Relaxed point defects in LaYGe2O7 (Imma)

Each is one defect in a periodic cell, named by the atoms that it adds and removes. Nearby atoms may have rearranged, and its site needn't be the most stable one. Unless it was free, the lattice is the bulk crystal's, which may come from another functional.

One O vacancy (Ge16La8O55Y8), relaxed in r2SCAN:
87
Lattice="-7.1523 7.1051 0 0 14.2102 0 -14.3045 14.2102 -10.1285" pbc="T T T"
Ge -14.305 14.32 -10.122
Ge -14.305 17.653 -10.122
La -17.867 17.758 -10.123
La -17.894 21.32 -10.123
Ge -14.305 21.277 -10.121
La -17.894 24.863 -10.123
Ge -14.305 24.906 -10.121
La -17.867 28.425 -10.123
O -14.305 19.483 -9.402
O -14.305 26.7 -9.402
O -12.857 14.559 -8.778
O -15.752 17.414 -8.778
O -12.857 17.414 -8.778
O -15.696 21.644 -8.839
O -12.913 21.644 -8.839
O -15.696 24.539 -8.839
O -12.913 24.539 -8.839
O -15.752 28.769 -8.778
O -17.881 19.539 -8.734
O -17.881 26.644 -8.734
O -17.848 23.092 -8.301
O -17.914 30.197 -8.301
Y -12.527 12.457 -7.61
Ge -12.492 15.986 -7.56
Y -16.082 19.516 -7.61
Y -12.527 19.516 -7.61
Ge -16.081 23.092 -7.603
Ge -12.529 23.092 -7.603
Y -16.082 26.667 -7.61
Ge -16.117 30.197 -7.56
O -14.305 23.092 -6.88
O -14.305 15.986 -6.845
O -9.31 14.549 -6.355
O -9.31 17.424 -6.355
O -14.305 19.514 -6.449
O -12.147 21.654 -6.355
O -12.147 24.529 -6.355
O -14.305 26.669 -6.449
O -9.339 10.3 -6.322
O -12.118 14.568 -6.322
O -12.118 17.405 -6.322
O -9.339 21.673 -6.322
O -10.728 12.434 -5.819
O -10.728 19.539 -5.819
Ge -10.698 14.194 -5.077
Ge -10.698 17.779 -5.077
La -14.305 21.304 -5.067
Ge -10.758 21.299 -5.077
La -14.305 24.879 -5.067
Ge -10.758 24.884 -5.077
La -7.152 7.119 -5.043
La -7.152 10.643 -5.043
O -10.689 15.986 -4.33
O -10.767 23.092 -4.33
O -9.35 11.002 -3.792
O -12.107 13.866 -3.792
O -9.316 13.851 -3.769
O -12.107 18.107 -3.792
O -9.316 18.122 -3.769
O -12.141 20.956 -3.769
O -9.35 20.971 -3.792
O -12.141 25.227 -3.769
O -7.152 15.986 -3.687
O -7.152 8.881 -3.563
O -7.152 12.412 -3.246
O -7.152 19.561 -3.246
Y -5.206 8.881 -2.699
Y -9.099 23.092 -2.699
Ge -5.363 5.349 -2.527
Ge -8.941 12.414 -2.527
Ge -5.363 12.414 -2.527
Y -8.887 15.986 -2.485
Y -5.418 15.986 -2.485
Ge -8.941 19.559 -2.527
O -3.576 5.329 -1.804
O -3.576 12.434 -1.804
O -3.543 8.881 -1.397
O -3.61 15.986 -1.397
O -5.732 6.837 -1.323
O -8.572 10.926 -1.323
O -5.732 10.926 -1.323
O -8.549 13.843 -1.284
O -5.755 13.843 -1.284
O -8.549 18.13 -1.284
O -5.755 18.13 -1.284
O -8.572 21.047 -1.323
O -7.152 15.986 -0.747
